Relaxed structures: Pnma SrY2O4(001) on P41212 SiO2(100)

2 cells of SrY2O4(001) on 2 of SiO2(100), with [010] along [001]; the film is strained by +0.7% and −1.2% in the plane and +0.1% along its normal. The learned potential PET-MAD placed the film on the substrate, for up to three pairs of terminations. DFT then relaxed up to 6 Å on each side of the interface, with the rest of the substrate held and the rest of the film rigid, and the same atoms of each slab alone.

The strained slab of Pnma SrY2O4(001) alone (64 O, 16 Sr and 32 Y atoms), relaxed in r2SCAN+rVV10:
112
Lattice="0 6.8552 0 -9.9073 0 0 0 0 35.84" pbc="T T F"
O -7.26 1.896 6.653
O -7.26 5.324 6.653
O -4.181 0.182 7.187
O -4.18 3.61 7.186
Sr -9.438 1.896 7.417
Sr -9.438 5.324 7.417
Y -6.339 0.182 7.583
Y -6.338 3.61 7.583
Y -3.037 1.896 7.784
Y -3.037 5.324 7.784
O -1.364 0.182 7.883
O -1.364 3.61 7.883
O -8.412 0.182 8.915
O -8.414 3.61 8.915
O -5.742 1.897 9.25
O -5.742 5.324 9.25
O -2.736 1.896 9.926
O -2.736 5.323 9.926
Y -1.198 0.182 10.305
Y -1.197 3.609 10.304
Y -7.707 1.897 10.358
Y -7.707 5.324 10.358
Sr -4.549 0.183 10.75
Sr -4.548 3.611 10.751
O -9.848 1.895 11.105
O -9.848 5.324 11.105
O -7.103 0.183 11.598
O -7.103 3.611 11.598
O -2.112 0.179 12.36
O -2.112 3.607 12.36
O -4.845 1.902 12.835
O -4.845 5.33 12.835
Sr -9.436 0.179 13.147
Sr -9.436 3.607 13.147
Y -6.151 0.182 13.615
Y -2.743 1.897 13.608
Y -6.151 3.609 13.615
Y -2.743 5.325 13.608
O -7.681 1.901 14.003
O -7.681 5.329 14.003
O -0.721 1.89 14.725
O -0.721 5.318 14.725
O -3.273 0.189 15.14
O -3.273 3.617 15.14
O -6.222 0.181 15.863
O -6.222 3.608 15.863
Y -1.252 0.182 16.257
Y -7.751 1.9 16.251
Y -1.252 3.61 16.257
Y -7.751 5.328 16.251
Sr -4.465 1.9 16.72
Sr -4.465 5.328 16.72
O -9.059 0.179 17.034
O -9.059 3.606 17.034
O -1.89 1.902 17.503
O -1.89 5.329 17.503
O -6.841 1.902 18.31
O -6.841 5.329 18.31
O -4.105 0.178 18.78
O -4.105 3.606 18.78
Sr -9.421 1.903 19.096
Sr -9.421 5.331 19.096
Y -6.206 0.182 19.556
Y -2.799 1.897 19.564
Y -6.206 3.61 19.556
Y -2.799 5.325 19.564
O -1.27 0.18 19.951
O -1.27 3.607 19.951
O -8.23 0.191 20.674
O -8.23 3.619 20.674
O -5.675 1.892 21.09
O -5.675 5.319 21.09
O -2.728 1.9 21.812
O -2.728 5.328 21.812
Y -1.198 0.18 22.2
Y -7.696 1.897 22.206
Y -1.198 3.608 22.2
Y -7.696 5.325 22.206
Sr -4.483 0.18 22.668
Sr -4.483 3.608 22.668
O -9.798 1.901 22.981
O -9.798 5.329 22.981
O -7.064 0.178 23.454
O -7.064 3.606 23.454
O -2.112 0.179 24.258
O -2.112 3.607 24.258
O -4.888 1.893 24.691
O -4.888 5.321 24.691
Sr -9.51 0.183 25.091
Sr -9.51 3.61 25.091
Y -6.143 0.179 25.511
Y -2.754 1.893 25.486
Y -6.143 3.607 25.511
Y -2.754 5.321 25.486
O -7.685 1.894 25.878
O -7.685 5.322 25.878
O -0.779 1.894 26.593
O -0.779 5.322 26.593
O -3.484 0.179 26.91
O -3.484 3.607 26.91
O -6.33 0.179 27.934
O -6.33 3.607 27.934
Y -8.012 1.892 28.02
Y -8.012 5.32 28.02
Y -1.398 0.179 28.274
Y -1.398 3.606 28.274
Sr -4.518 1.893 28.421
Sr -4.518 5.32 28.421
O -9.14 0.178 28.648
O -9.14 3.606 28.648
O -2.334 1.893 29.189
O -2.334 5.32 29.189

The interface (128 O, 32 Si, 16 Sr and 32 Y atoms), relaxed in r2SCAN+rVV10:
208
Lattice="0 6.8552 0 -9.9073 0 0 0 0 57.6" pbc="T T F"
O -6.232 0.324 7.004
O -1.278 0.324 7.004
Si -5.951 0.175 8.481
Si -0.997 0.175 8.481
O -9.335 6.581 8.95
O -4.381 6.581 8.95
O -6.78 5.717 9.263
O -1.826 5.717 9.263
O -6.258 1.395 9.55
O -1.304 1.395 9.55
Si -8.303 5.606 9.555
Si -3.35 5.606 9.555
O -8.747 4.533 10.604
O -3.793 4.533 10.604
Si -6.527 1.703 11.089
Si -1.573 1.703 11.089
O -8.092 2.079 11.323
O -3.138 2.079 11.323
O -5.633 2.967 11.569
O -0.68 2.967 11.569
Si -9.031 3.332 11.68
Si -4.078 3.332 11.68
O -6.164 0.414 12.002
O -1.21 0.414 12.002
O -8.733 3.877 13.154
O -3.779 3.877 13.154
Si -5.918 0 13.549
Si -0.964 0 13.549
O -9.338 6.405 13.759
O -4.385 6.405 13.759
O -6.862 5.591 13.887
O -1.908 5.591 13.887
Si -8.395 5.141 14.097
Si -3.441 5.141 14.097
O -6.256 1.264 14.493
O -1.303 1.264 14.493
O -8.605 4.691 15.63
O -3.651 4.691 15.63
Si -6.466 1.714 16.026
Si -1.513 1.714 16.026
O -7.999 2.164 16.236
O -3.046 2.164 16.236
O -5.523 2.978 16.364
O -0.569 2.978 16.364
Si -8.943 3.428 16.574
Si -3.989 3.428 16.574
O -6.128 0.45 16.969
O -1.174 0.45 16.969
O -8.733 3.877 18.107
O -3.779 3.877 18.107
Si -5.918 0 18.503
Si -0.964 0 18.503
O -9.338 6.405 18.713
O -4.385 6.405 18.713
O -6.862 5.591 18.841
O -1.908 5.591 18.841
Si -8.395 5.141 19.051
Si -3.441 5.141 19.051
O -6.256 1.264 19.446
O -1.303 1.264 19.446
O -8.605 4.691 20.584
O -3.651 4.691 20.584
Si -6.466 1.714 20.98
Si -1.513 1.714 20.98
O -7.999 2.164 21.19
O -3.046 2.164 21.19
O -5.523 2.978 21.318
O -0.569 2.978 21.318
Si -8.943 3.428 21.528
Si -3.989 3.428 21.528
O -6.188 0.562 22.064
O -1.093 0.616 22.124
O -3.636 3.879 23.012
O -8.899 3.958 23.029
O -4.145 6.426 23.216
O -6.646 5.243 23.388
Si -5.744 6.584 23.358
O -1.659 5.477 23.64
O -9.048 6.43 23.647
Si -0.721 6.799 23.557
Si -3.232 5.223 23.794
Si -8.182 5.091 23.899
O -7.887 2.218 24.467
O -6.05 0.358 24.845
O -5.237 2.804 24.832
O -1.015 0.728 24.937
Si -6.474 1.861 25.188
O -2.619 2.613 25.326
O -3.728 4.962 25.316
O -8.2 4.608 25.475
Si -3.984 3.394 25.712
Si -8.438 3.029 25.814
Si -1.392 1.85 26.029
O -0.057 2.791 26.187
O -7.169 2.269 26.676
O -4.361 3.256 27.221
O -1.726 1.475 27.573
O -1.721 5.067 28.032
O -8.657 3.449 28.612
Sr -4.002 5.069 28.693
O -8.646 6.833 28.652
Sr -4.065 1.663 28.859
Y -0.874 3.401 29.002
Y -0.86 6.717 29.044
Y -7.458 1.714 29.111
Y -7.445 5.127 29.2
O -5.828 6.823 29.349
O -5.888 3.416 29.529
O -2.882 3.343 30.243
O -2.864 6.82 30.258
O -0.384 1.675 30.58
O -0.351 5.062 30.616
O -7.29 1.655 31.334
O -7.301 5.136 31.366
Y -5.752 3.388 31.737
Y -2.334 5.088 31.74
Y -5.755 6.823 31.719
Y -2.305 1.661 31.76
Sr -9.062 3.381 32.148
Sr -9.058 6.819 32.152
O -4.449 1.665 32.485
O -4.451 5.107 32.497
O -1.711 3.387 32.999
O -1.705 6.793 32.995
O -6.652 3.38 33.776
O -6.652 6.807 33.776
O -9.385 1.674 34.251
O -9.385 5.102 34.251
Sr -4.069 3.379 34.562
Sr -4.069 6.807 34.562
Y -7.283 1.67 35.024
Y -0.784 3.382 35.031
Y -7.283 5.098 35.024
Y -0.784 6.81 35.031
O -2.314 1.674 35.419
O -2.314 5.101 35.419
O -5.261 1.663 36.141
O -5.261 5.091 36.141
O -7.814 3.389 36.556
O -7.814 6.817 36.556
O -0.855 3.381 37.279
O -0.855 6.808 37.279
Y -2.384 1.673 37.667
Y -5.792 3.383 37.673
Y -2.384 5.1 37.667
Y -5.792 6.81 37.673
Sr -9.006 1.673 38.136
Sr -9.006 5.101 38.136
O -3.691 3.379 38.45
O -3.691 6.807 38.45
O -6.43 1.674 38.919
O -6.43 5.102 38.919
O -1.473 1.674 39.726
O -1.473 5.102 39.726
O -8.646 3.378 40.196
O -8.646 6.806 40.196
Sr -4.053 1.676 40.512
Sr -4.053 5.104 40.512
Y -7.339 1.67 40.98
Y -0.839 3.382 40.972
Y -7.339 5.098 40.98
Y -0.839 6.81 40.972
O -5.81 3.38 41.367
O -5.81 6.808 41.367
O -2.863 3.391 42.09
O -2.863 6.819 42.09
O -0.308 1.664 42.505
O -0.308 5.092 42.505
O -7.268 1.673 43.228
O -7.268 5.101 43.228
Y -2.329 1.669 43.622
Y -5.738 3.38 43.616
Y -2.329 5.097 43.622
Y -5.738 6.808 43.616
Sr -9.024 3.38 44.084
Sr -9.024 6.808 44.084
O -4.431 1.674 44.397
O -4.431 5.101 44.397
O -1.697 3.379 44.87
O -1.697 6.806 44.87
O -6.652 3.38 45.674
O -6.652 6.807 45.674
O -9.428 1.666 46.107
O -9.428 5.093 46.107
Sr -4.143 3.383 46.507
Sr -4.143 6.81 46.507
Y -7.294 1.666 46.902
Y -0.775 3.38 46.927
Y -7.294 5.093 46.902
Y -0.775 6.807 46.927
O -2.318 1.667 47.294
O -2.318 5.094 47.294
O -5.319 1.667 48.009
O -5.319 5.094 48.009
O -8.024 3.379 48.326
O -8.024 6.807 48.326
O -0.963 3.379 49.35
O -0.963 6.807 49.35
Y -2.644 1.665 49.436
Y -2.644 5.092 49.436
Y -5.938 3.379 49.69
Y -5.938 6.807 49.69
Sr -9.058 1.665 49.837
Sr -9.058 5.093 49.837
O -3.773 3.378 50.064
O -3.773 6.806 50.064
O -6.874 1.665 50.605
O -6.874 5.093 50.605
